Relaxed structures from a DFT study of these cases:
- an O vacancy with added N near the interface of amorphous Al2O3 on amorphous InGaZnO4
- an O vacancy near the interface of amorphous Al2O3 on amorphous InGaZnO4

They can include metastable forms and reference structures, such as a clean host or a free molecule. Learned potentials proposed many of the starting structures, and made any amorphous part.

A periodic cell (Al52Ga20In20NO157Zn20, charge +1), relaxed in r2SCAN:
270
Lattice="11 0 0 0 11 0 0 0 25.6374" pbc="T T T"
O 0.35 9.997 0.151
Ga 8.288 3.871 0.394
O 7.506 9.528 0.364
In 2.605 3.993 0.474
Zn 6.968 0.334 0.646
Zn 3.671 0.58 0.606
O 5.676 7.241 0.617
In 3.6 7.574 0.942
In 9.437 9.151 0.91
O 1.465 7.779 1.041
Ga 5.696 5.372 1.078
In 10.935 6.241 1.124
O 5.916 3.283 1.171
O 8.959 5.401 1.202
O 3.847 5.439 1.305
O 3.377 9.867 1.518
O 3.22 2.238 1.624
O 9.115 2.713 1.609
O 0.494 1.075 1.746
Zn 0 3.003 1.659
Zn 1.496 9.676 1.77
O 0.942 4.584 2.163
O 5.813 0.346 2.318
O 8.851 10.662 2.422
O 9.692 7.651 2.509
Ga 5.751 2.17 2.556
O 6.392 5.62 2.868
Ga 10.412 0.364 3.04
Zn 8.485 5.933 3.029
O 4.299 7.769 3.029
Ga 2.859 2.069 3.399
In 4.295 9.935 3.417
Zn 8.831 2.931 3.496
O 0.465 9.805 3.464
O 1.058 6.8 3.725
O 7.137 2.135 3.806
O 4.599 2.756 3.906
Zn 4.997 4.754 3.969
Ga 1.364 4.954 3.95
Ga 10.752 8.088 3.958
In 7.4 10.959 4.065
O 2.959 0.423 4.159
Zn 2.883 7.206 4.202
In 6.023 7.384 4.248
O 1.649 3.074 4.303
O 9.374 4.565 4.302
O 6.033 9.45 4.438
O 10.11 1.508 4.462
O 3.224 5.271 4.576
O 7.935 6.93 4.954
Zn 1.636 10.272 5.016
O 2.978 8.898 5.12
Ga 5.776 2.466 5.468
O 6.188 4.289 5.54
O 8.744 10.08 5.451
Zn 0.108 3.007 5.568
O 10.647 8.188 5.779
O 0.865 4.936 5.894
O 6.675 0.958 5.954
In 8.26 5.027 5.969
O 5.125 6.903 6.137
In 9.741 0.577 6.433
In 2.818 4.084 6.353
O 4.205 2.383 6.589
In 8.632 8.271 6.559
Zn 0.28 6.569 6.688
O 0.786 10.781 6.698
In 3.884 8.346 6.904
Zn 2.795 0.976 7.04
O 9.747 2.655 7.014
O 1.528 2.517 7.079
O 4.177 10.474 7.309
Zn 5.65 5.437 7.364
O 9.381 6.356 7.374
O 1.736 7.706 7.596
In 6.375 10.887 7.674
O 7.429 4.456 7.823
Ga 0.773 9.301 7.821
O 7.055 8.884 7.851
O 4.001 4.553 8.046
O 8.468 0.448 8.154
In 8.106 2.577 8.518
Ga 4.451 2.749 8.522
O 6.098 1.887 8.684
In 0.252 3.027 8.664
O 10.122 9.095 8.682
Zn 8.542 5.56 9.02
O 4.188 8.378 9.012
O 3.312 1.254 9.146
Ga 3.857 10.286 9.194
O 5.928 6.154 9.29
O 1.94 9.832 9.254
O 9.504 3.856 9.609
Zn 2.288 7.715 9.563
O 10.897 1.228 9.678
In 6.277 8.187 9.669
O 5.624 10.451 9.92
O 1.685 3.793 9.953
In 9.36 10.919 10.013
Zn 1.598 0.535 10.075
Ga 9.991 7.924 10.166
Ga 4.693 5.295 10.314
O 8.336 7.062 10.271
O 4.585 3.427 10.372
O 0.545 7.007 10.399
Zn 6.142 1.381 10.637
O 8.1 1.542 10.609
O 3.194 6.428 10.759
Ga 2.919 2.891 11.09
In 1.321 5.323 11.4
O 9.796 9.365 11.386
In 9.349 2.922 11.607
O 2.199 1.319 11.716
O 3.25 9.302 11.661
Zn 7.525 6.179 12.004
Ga 4.193 7.492 12.027
O 5.791 8.538 11.954
O 5.377 5.925 12.053
Zn 4.912 10.36 12.163
O 5.197 1.244 12.314
O 10.858 4.171 12.315
O 7.981 4.36 12.312
O 2.803 4.159 12.411
O 10.195 1.175 12.733
Ga 2.037 9.003 13.021
Ga 1.014 1.184 13.095
O 8.191 7.688 13.176
Ga 9.715 8.776 13.166
Zn 4.316 4.737 13.327
O 0.458 8.015 13.433
O 3.169 7.604 13.58
Ga 6.637 8.513 13.718
Ga 5.897 1.895 13.874
O 7.736 2.115 13.895
O 1.601 10.572 13.898
Al 0.12 3.997 14.046
Al 7.823 3.952 14.028
O 6.296 10.254 14.121
O 5.788 3.766 14.169
O 1.009 2.498 14.333
O 1.178 5.359 14.36
O 9.47 9.801 14.641
In 9.286 0.935 14.724
O 9.513 3.882 14.785
O 7.427 5.469 14.902
Al 0.669 6.947 14.914
O 5.595 7.699 15.031
O 4.053 5.625 15.173
Al 3.723 7.5 15.322
O 5.271 1.291 15.558
Al 5.737 5.143 15.605
O 10.1 7.166 15.675
O 3.374 9.314 15.68
Al 1.944 10.349 15.663
Al 6.264 10.808 15.798
O 2.975 3.272 15.865
Al 2.351 4.962 15.898
O 2.051 6.948 16.028
Al 1.274 2.365 16.15
Al 8.461 6.398 16.084
Al 9.69 8.894 16.25
O 7.918 0.199 16.263
O 10.412 1.773 16.315
O 0.469 9.573 16.333
O 2.233 0.898 16.352
O 7.981 8.133 16.392
O 0.581 4.063 16.481
Al 4.425 2.573 16.552
Al 9.746 3.522 16.653
Al 6.23 7.845 16.733
O 5.601 3.859 16.88
O 8.011 2.892 17.025
O 6.517 6.121 17.058
O 5.737 9.639 17.093
O 8.883 5.118 17.227
O 4.186 7.515 17.243
Al 3.973 9.277 17.465
Al 7.973 1.284 17.644
Al 7.165 4.403 17.651
O 2.508 5.077 17.721
Al 2.653 6.78 18.032
O 2.557 10.168 17.973
Al 0.88 9.476 18.075
O 4.098 1.893 18.18
O 1.339 2.297 18.186
Al 2.559 0.975 18.312
O 10.011 8.925 18.284
O 6.456 0.837 18.394
Al 1.046 4.216 18.401
O 10.161 3.394 18.542
O 1.307 7.846 18.523
O 9.175 0.899 18.841
O 0.044 5.628 18.814
Al 10.734 1.775 18.956
Al 10.622 7.288 19.14
O 0.346 10.841 19.131
Al 9.338 4.932 19.2
Al 6.139 10.203 19.194
O 4.534 9.15 19.273
O 7.431 4.485 19.384
O 8.906 6.705 19.362
O 7.059 8.646 19.437
Al 5.283 1.641 19.466
Al 9.543 10.282 19.516
O 3.42 6.593 19.703
N 7.781 9.879 20.045
O 2.73 0.681 20.129
O 1.806 4.165 20.232
Al 4.711 7.638 20.254
O 5.231 0.171 20.431
O 6.043 6.471 20.411
Al 7.652 7.255 20.383
O 0.314 1.821 20.645
O 6.066 2.731 20.602
Al 1.117 0.136 20.763
Al 6.205 4.649 20.766
O 9.747 4.675 20.947
Al 2.902 5.4 20.87
O 10.893 7.428 20.903
O 1.989 9.477 20.92
Al 3.712 10.229 20.916
O 9.892 10.395 21.346
Al 1.287 2.998 21.456
O 4.363 4.556 21.511
Al 0.016 5.741 21.734
Al 1.299 8.1 21.727
O 4.281 8.519 21.722
O 1.832 6.361 21.947
O 8.084 7.939 21.922
Al 6.817 1.851 21.987
Al 8.202 9.743 21.96
O 7.206 4.936 22.305
O 8.42 2.493 22.402
O 1.062 0.297 22.549
O 2.695 2.478 22.484
Al 8.911 4.35 22.476
O 6.966 0.13 22.606
O 0.509 4.056 22.633
O 3.931 10.952 22.697
Al 4.152 3.418 22.889
O 5.676 2.519 23.147
O 9.815 5.988 23.072
Al 10.6 10.355 23.085
O 0.614 8.779 23.229
Al 2.538 0.853 23.252
Al 4.264 8.01 23.436
O 5.015 6.467 23.535
O 9.096 9.452 23.549
Al 9.159 7.601 23.582
Al 5.453 10.852 23.607
Al 6.584 5.841 23.73
Al 8.922 1.974 24.03
O 5.486 9.165 24.145
O 10.194 0.809 24.287
O 9.415 3.725 24.34
Al 0.203 4.105 24.346
O 7.623 7.133 24.375
O 2.87 8.146 24.542
O 4.085 3.534 24.66
O 2.242 0.664 24.935
Al 1.055 8.382 24.935
Al 5.765 2.738 25.007
O 5.301 0.844 25.123
O 6.695 4.645 25.089
O 7.566 2.023 25.17
O 1.089 5.331 25.191
O 10.271 7.675 25.195
Al 6.595 8.284 25.213
O 0.746 2.762 25.395
Al 0.582 0.888 25.541

A periodic cell (Al52Ga20In20NO157Zn20, charge +3), relaxed in r2SCAN:
270
Lattice="11 0 0 0 11 0 0 0 25.6374" pbc="T T T"
O 0.335 9.969 0.203
O 7.599 9.549 0.288
Ga 8.326 3.916 0.402
In 2.633 4.022 0.524
Zn 3.636 0.606 0.618
O 5.745 7.27 0.601
Zn 6.989 0.332 0.671
In 3.665 7.617 0.961
Ga 5.732 5.398 1.095
O 1.528 7.784 1.075
In 9.456 9.158 1.064
O 5.912 3.298 1.182
O 9.006 5.449 1.196
In 0.025 6.232 1.248
O 3.886 5.482 1.31
O 3.396 9.888 1.535
O 3.179 2.248 1.63
O 9.128 2.744 1.606
Zn 0.028 2.975 1.655
O 0.475 1.046 1.753
Zn 1.521 9.686 1.82
O 0.994 4.538 2.193
O 5.85 0.358 2.333
O 8.841 10.688 2.465
Ga 5.798 2.185 2.572
O 9.701 7.655 2.583
O 6.417 5.642 2.878
Zn 8.492 5.94 3.038
O 4.333 7.784 3.04
Ga 10.417 0.372 3.084
Ga 2.883 2.088 3.42
In 4.312 9.95 3.438
Zn 8.859 2.951 3.502
O 0.461 9.803 3.49
O 1.047 6.78 3.7
O 7.167 2.161 3.826
O 4.62 2.772 3.901
Zn 5 4.78 3.971
Ga 1.377 4.938 3.993
Ga 10.772 8.089 4.028
In 7.4 10.983 4.109
O 2.978 0.436 4.168
Zn 2.887 7.206 4.175
O 1.671 3.069 4.341
O 9.392 4.593 4.299
In 6.047 7.406 4.281
O 10.115 1.526 4.484
O 6.035 9.472 4.478
O 3.228 5.282 4.601
O 7.952 6.951 4.994
Zn 1.652 10.302 5.026
O 2.959 8.893 5.103
Ga 5.78 2.501 5.478
O 6.19 4.322 5.538
O 8.755 10.084 5.473
Zn 0.131 2.989 5.593
O 10.679 8.201 5.845
O 0.868 4.94 5.919
O 6.672 0.993 5.968
In 8.28 5.035 5.974
O 5.115 6.912 6.138
In 2.818 4.116 6.403
In 9.739 0.586 6.457
O 4.206 2.43 6.604
In 8.641 8.285 6.605
Zn 0.276 6.55 6.747
O 0.78 10.798 6.693
In 3.858 8.344 6.895
Zn 2.786 0.996 7.036
O 9.739 2.667 7.023
O 1.529 2.531 7.098
Zn 5.668 5.449 7.337
O 4.168 10.488 7.291
O 9.38 6.357 7.402
O 1.741 7.691 7.601
In 6.358 10.894 7.663
O 7.421 4.448 7.811
Ga 0.743 9.276 7.765
O 7.046 8.908 7.865
O 4.024 4.58 8.117
O 8.449 0.459 8.168
In 8.086 2.579 8.521
Ga 4.446 2.736 8.536
O 6.085 1.873 8.695
In 0.213 3.03 8.662
O 10.096 9.093 8.653
Zn 8.501 5.563 9.025
O 4.175 8.382 8.997
O 3.288 1.26 9.141
O 1.912 9.835 9.207
Ga 3.824 10.288 9.164
O 5.943 6.163 9.268
O 9.465 3.865 9.626
Zn 2.265 7.755 9.578
O 10.86 1.244 9.697
In 6.253 8.193 9.659
O 1.668 3.805 9.906
Zn 1.555 0.517 10.042
O 5.568 10.453 9.952
In 9.328 10.928 10.025
Ga 9.964 7.928 10.139
Ga 4.623 5.287 10.172
O 8.307 7.071 10.273
O 4.568 3.41 10.391
O 0.518 7.018 10.381
Zn 6.115 1.403 10.646
O 8.07 1.554 10.637
O 3.165 6.412 10.73
Ga 2.872 2.873 11.042
In 1.283 5.321 11.347
O 9.756 9.357 11.374
In 9.313 2.941 11.611
O 3.202 9.25 11.587
O 2.18 1.294 11.685
O 5.354 5.908 11.993
Zn 7.474 6.184 11.951
Ga 4.177 7.46 12.006
O 5.764 8.539 11.985
Zn 4.849 10.342 12.021
O 5.207 1.191 12.339
O 10.838 4.17 12.297
O 2.715 4.116 12.387
O 7.99 4.407 12.407
O 10.185 1.191 12.745
Ga 2.022 9.001 12.978
Ga 1.012 1.182 13.075
Ga 9.695 8.746 13.143
Zn 4.287 4.687 13.163
O 8.173 7.644 13.215
O 0.455 8.004 13.394
O 3.172 7.63 13.573
Ga 6.629 8.525 13.723
Ga 5.926 1.818 13.884
O 1.634 10.573 13.871
O 7.749 2.132 13.98
Al 0.129 3.99 14.012
O 5.745 3.724 14.1
Al 7.857 3.951 14.097
O 6.345 10.244 14.218
O 1.004 2.49 14.332
O 1.183 5.336 14.358
O 9.505 9.793 14.614
In 9.313 0.908 14.727
O 9.538 3.949 14.823
Al 0.717 6.944 14.864
O 5.62 7.623 15.044
O 4.009 5.604 15.08
O 7.349 5.387 15.174
Al 3.725 7.481 15.309
Al 5.613 4.974 15.404
O 5.34 1.32 15.622
Al 1.992 10.361 15.629
O 10.174 7.178 15.666
O 3.414 9.308 15.682
O 3.014 3.269 15.859
Al 2.347 4.952 15.879
Al 6.314 10.819 15.869
O 2.062 6.932 16.012
Al 1.302 2.356 16.136
Al 8.6 6.41 16.072
Al 9.744 8.917 16.221
O 7.979 0.181 16.305
O 2.291 0.908 16.33
O 10.424 1.775 16.324
O 8.027 8.122 16.317
O 0.509 9.612 16.305
O 0.623 4.046 16.515
Al 4.459 2.604 16.58
Al 9.79 3.512 16.67
Al 6.275 7.855 16.688
O 5.6 3.995 16.879
O 8.014 2.9 17.082
O 8.94 5.118 17.234
O 4.183 7.477 17.222
O 5.773 9.6 17.159
Al 3.95 9.229 17.456
Al 7.211 4.439 17.601
O 6.684 6.409 17.622
Al 7.993 1.276 17.671
O 2.573 5.051 17.706
Al 2.671 6.751 18.034
Al 0.908 9.485 18.046
O 2.573 10.188 17.96
O 4.148 1.932 18.202
O 1.363 2.26 18.195
O 10.079 8.921 18.234
Al 2.623 0.983 18.276
O 6.459 0.814 18.389
Al 1.137 4.184 18.413
O 1.351 7.86 18.488
O 10.184 3.374 18.562
O 9.184 0.868 18.872
O 0.16 5.613 18.854
Al 10.753 1.751 18.973
Al 10.701 7.294 19.126
Al 6.089 10.123 19.104
Al 9.479 4.934 19.206
O 0.356 10.798 19.186
Al 7.309 6.666 19.315
O 9.015 6.707 19.288
O 4.486 9.126 19.259
O 7.43 4.678 19.383
O 7.81 9.693 19.357
Al 5.31 1.596 19.497
Al 9.564 10.233 19.482
O 3.352 6.605 19.734
N 7.058 8.54 19.934
O 2.842 0.674 20.108
O 1.847 4.127 20.242
Al 4.664 7.634 20.282
O 5.348 0.09 20.447
O 5.887 6.368 20.354
O 0.363 1.801 20.648
O 6.113 2.738 20.583
Al 1.236 0.154 20.727
Al 6.129 4.634 20.842
Al 2.894 5.39 20.898
O 10.918 7.466 20.899
O 2.022 9.483 20.933
Al 3.765 10.201 20.932
O 9.77 4.683 20.958
O 7.314 8.512 21.315
O 9.616 10.376 21.315
Al 1.275 3.01 21.482
O 4.329 4.514 21.567
Al 0.018 5.773 21.74
Al 1.333 8.101 21.746
O 4.244 8.512 21.742
Al 6.834 1.915 22.02
O 1.822 6.352 21.976
Al 8.079 9.857 22.119
O 7.187 4.902 22.322
O 8.447 2.504 22.41
O 1.009 0.234 22.505
O 2.647 2.438 22.526
Al 8.911 4.359 22.477
O 6.963 0.196 22.657
O 0.506 4.077 22.65
O 3.923 10.966 22.692
Al 4.104 3.382 22.939
Al 10.555 10.287 23.03
O 9.8 6.02 23.059
O 5.653 2.516 23.16
Al 2.482 0.799 23.255
O 0.595 8.743 23.267
O 9.065 9.232 23.437
O 5.011 6.474 23.544
Al 4.282 8.025 23.453
Al 5.418 10.895 23.642
Al 6.571 5.831 23.726
Al 9.33 7.504 23.871
Al 8.932 1.975 24.049
O 5.517 9.194 24.129
O 7.629 7.169 24.239
O 10.127 0.699 24.256
O 9.422 3.737 24.339
Al 0.224 4.067 24.372
O 2.898 8.188 24.56
O 4.082 3.526 24.696
O 2.201 0.585 24.931
Al 5.769 2.738 25.039
Al 1.106 8.411 24.993
O 6.726 4.676 25.112
O 5.286 0.857 25.155
O 7.566 2.023 25.169
O 1.09 5.291 25.242
Al 6.642 8.309 25.177
O 10.327 7.66 25.333
O 0.699 2.688 25.373
Al 0.544 0.833 25.549

A periodic cell (Al52Ga20In20NO157Zn20, charge +4, net moment 1 μB), relaxed in HSE06:
270
Lattice="11 0 0 0 11 0 0 0 25.6374" pbc="T T T"
O 0.312 9.973 0.17
O 7.597 9.556 0.274
Ga 8.32 3.967 0.415
In 2.628 4.052 0.544
Zn 3.625 0.637 0.644
O 5.714 7.292 0.551
Zn 6.985 0.337 0.689
In 3.655 7.649 0.957
O 1.526 7.796 1.05
Ga 5.71 5.43 1.098
In 9.443 9.161 1.063
O 5.896 3.322 1.19
O 9.008 5.489 1.195
In 0.026 6.242 1.244
O 3.871 5.522 1.287
O 3.382 9.903 1.536
O 3.144 2.279 1.64
O 9.116 2.789 1.603
Zn 0.023 2.983 1.645
O 0.442 1.044 1.742
Zn 1.504 9.706 1.796
O 0.984 4.554 2.188
O 5.827 0.384 2.318
O 8.828 10.685 2.462
Ga 5.801 2.201 2.575
O 9.716 7.671 2.561
O 6.39 5.68 2.869
Zn 8.479 5.96 3.036
O 4.326 7.808 3.024
Ga 10.4 0.37 3.083
Ga 2.883 2.1 3.434
In 4.295 9.966 3.434
Zn 8.854 2.951 3.511
O 0.457 9.813 3.474
O 1.057 6.786 3.683
O 7.164 2.153 3.823
O 4.622 2.777 3.901
Zn 5.003 4.785 3.983
Ga 1.384 4.948 3.992
Ga 10.785 8.092 4.002
In 7.389 10.996 4.112
O 2.968 0.442 4.164
Zn 2.895 7.208 4.17
O 1.66 3.082 4.329
O 9.352 4.608 4.297
In 6.025 7.435 4.272
O 6.027 9.491 4.431
O 10.112 1.526 4.479
O 3.227 5.282 4.608
O 7.919 6.969 4.974
Zn 1.642 10.293 5.023
O 2.961 8.897 5.1
Ga 5.773 2.51 5.482
O 6.189 4.327 5.536
O 8.73 10.108 5.478
Zn 0.144 2.993 5.603
O 10.646 8.203 5.803
O 0.876 4.957 5.913
O 6.657 1.001 5.964
In 8.259 5.067 5.958
O 5.108 6.938 6.125
In 2.813 4.132 6.414
In 9.743 0.582 6.452
O 4.212 2.454 6.608
In 8.625 8.291 6.558
Zn 0.268 6.578 6.725
O 0.769 10.792 6.693
In 3.85 8.36 6.886
Zn 2.818 1.018 7.035
O 9.768 2.638 7.035
O 1.544 2.547 7.1
Zn 5.662 5.459 7.327
O 4.195 10.491 7.277
O 9.362 6.386 7.369
O 1.725 7.726 7.599
In 6.384 10.904 7.654
O 7.444 4.447 7.789
Ga 0.758 9.315 7.812
O 7.072 8.926 7.859
O 4.026 4.585 8.107
O 8.462 0.472 8.167
In 8.101 2.585 8.507
Ga 4.46 2.746 8.541
O 6.104 1.886 8.696
In 0.223 2.995 8.664
O 10.125 9.127 8.708
Zn 8.532 5.565 8.995
O 4.185 8.39 8.973
O 3.311 1.26 9.127
Ga 3.852 10.298 9.138
O 1.951 9.85 9.223
O 5.945 6.171 9.255
O 9.478 3.851 9.614
Zn 2.273 7.761 9.57
In 6.251 8.192 9.62
O 10.89 1.228 9.716
O 1.657 3.796 9.904
O 5.579 10.443 9.942
In 9.354 10.925 10.012
Zn 1.598 0.532 10.059
Ga 4.625 5.3 10.157
Ga 9.967 7.939 10.166
O 8.326 7.057 10.267
O 4.55 3.431 10.383
O 0.521 7.028 10.405
Zn 6.159 1.369 10.631
O 8.11 1.544 10.637
O 3.168 6.415 10.713
Ga 2.871 2.899 11.051
In 1.272 5.316 11.315
O 9.745 9.361 11.402
In 9.326 2.949 11.598
O 3.207 9.235 11.624
O 2.201 1.317 11.704
Zn 7.488 6.169 11.929
O 5.353 5.909 11.975
Ga 4.173 7.461 11.988
O 5.77 8.514 11.95
Zn 4.87 10.332 12.022
O 5.234 1.192 12.317
O 10.86 4.15 12.299
O 2.699 4.148 12.382
O 8.021 4.403 12.426
O 10.201 1.217 12.772
Ga 2.022 8.965 12.998
Ga 1.027 1.18 13.08
Zn 4.279 4.716 13.148
O 8.184 7.628 13.226
Ga 9.696 8.736 13.162
O 0.454 7.983 13.436
O 3.175 7.591 13.572
Ga 6.62 8.487 13.68
Ga 5.924 1.864 13.844
O 1.621 10.552 13.872
O 7.747 2.135 14.001
Al 0.152 3.954 14.007
O 5.738 3.739 14.078
Al 7.892 3.945 14.109
O 6.352 10.216 14.138
O 1.021 2.457 14.369
O 1.179 5.3 14.406
O 9.54 9.787 14.639
In 9.322 0.906 14.709
O 9.567 3.933 14.829
Al 0.707 6.908 14.892
O 5.622 7.605 15.023
O 4.001 5.566 15.093
O 7.356 5.348 15.217
Al 3.716 7.438 15.299
Al 5.608 4.945 15.403
O 5.333 1.314 15.573
Al 1.964 10.331 15.611
O 10.171 7.163 15.706
O 3.377 9.281 15.688
Al 6.323 10.827 15.756
O 3.002 3.212 15.896
Al 2.344 4.904 15.894
O 2.057 6.902 16.033
Al 8.591 6.403 16.11
Al 1.302 2.312 16.176
Al 9.758 8.902 16.231
O 7.964 0.177 16.266
O 10.411 1.746 16.338
O 8.029 8.118 16.348
O 2.251 0.826 16.419
O 0.525 9.587 16.364
Al 4.464 2.562 16.579
O 0.631 4.007 16.554
Al 9.809 3.495 16.663
Al 6.265 7.848 16.666
O 5.6 3.953 16.87
O 8.034 2.888 17.04
O 5.773 9.661 17.057
O 8.948 5.092 17.245
O 4.189 7.439 17.164
Al 3.994 9.184 17.416
Al 8.046 1.272 17.617
Al 7.218 4.397 17.556
O 6.677 6.394 17.598
O 2.574 5.027 17.718
Al 2.664 6.732 18
Al 0.959 9.467 18.091
O 2.687 10.114 18.112
O 4.165 1.878 18.203
O 1.371 2.235 18.227
Al 2.628 0.943 18.33
O 10.056 8.917 18.283
O 6.539 0.857 18.42
Al 1.141 4.16 18.422
O 1.336 7.824 18.497
O 10.171 3.341 18.567
O 9.195 0.824 18.844
O 0.157 5.586 18.88
Al 6.065 10.201 18.939
Al 10.758 1.733 18.975
Al 10.682 7.271 19.119
O 4.87 8.878 19.124
Al 9.486 4.898 19.191
O 8.99 6.665 19.245
O 0.375 10.788 19.198
Al 7.284 6.529 19.279
O 7.384 4.633 19.353
Al 5.33 1.606 19.497
O 7.701 9.62 19.497
Al 9.582 10.23 19.489
O 3.354 6.589 19.72
N 7.383 8.419 20.108
O 2.79 0.71 20.179
O 1.833 4.102 20.246
O 5.229 0.032 20.306
Al 4.665 7.584 20.299
O 5.912 6.35 20.386
O 6.101 2.719 20.62
O 0.317 1.793 20.67
Al 1.197 0.164 20.763
Al 6.1 4.613 20.874
Al 2.866 5.378 20.879
O 10.871 7.477 20.887
O 9.727 4.689 20.952
O 2.01 9.489 20.957
Al 3.712 10.27 21.027
O 9.604 10.376 21.311
O 7.329 8.548 21.387
Al 1.243 3.007 21.489
O 4.305 4.512 21.567
Al 10.986 5.775 21.717
Al 1.293 8.098 21.735
O 4.253 8.562 21.703
O 1.787 6.353 21.934
Al 6.842 1.978 22.076
Al 8.102 9.957 22.183
O 7.173 4.884 22.338
O 8.461 2.515 22.441
O 1.001 0.238 22.537
Al 8.911 4.373 22.495
O 6.914 0.228 22.615
O 2.612 2.472 22.557
O 0.457 4.085 22.64
O 3.912 0.019 22.714
Al 4.079 3.404 22.962
O 9.778 6.044 23.038
Al 10.572 10.292 23.096
O 5.631 2.542 23.184
Al 2.459 0.843 23.287
O 0.572 8.731 23.26
Al 4.28 8.058 23.432
O 5.023 6.515 23.472
O 9.066 9.266 23.46
Al 6.562 5.848 23.731
Al 5.403 10.938 23.665
Al 9.331 7.517 23.877
Al 8.941 2.015 24.092
O 5.525 9.226 24.092
O 7.622 7.194 24.216
O 10.109 0.715 24.263
O 9.41 3.777 24.352
Al 0.218 4.075 24.372
O 2.897 8.209 24.532
O 4.067 3.553 24.711
O 2.189 0.601 24.951
Al 1.102 8.412 24.987
Al 5.756 2.761 25.063
O 6.714 4.71 25.127
O 5.272 0.882 25.166
O 7.55 2.036 25.167
O 1.087 5.286 25.242
Al 6.634 8.331 25.157
O 10.324 7.666 25.328
O 0.665 2.687 25.358
Al 0.528 0.845 25.556
